Relaxed crystal structures

MnNiP (P-62m), relaxed in LDA:
{"group": "P-62m", "cell": {"a": 5.776, "c": 3.308}, "sites": [["Ni", "3f", 0.3985, 0, 0], ["Mn", "3g", 0.7397, 0, 0.5], ["P", "1a", 0, 0, 0], ["P", "2d", "1/3", "2/3", 0.5]]}
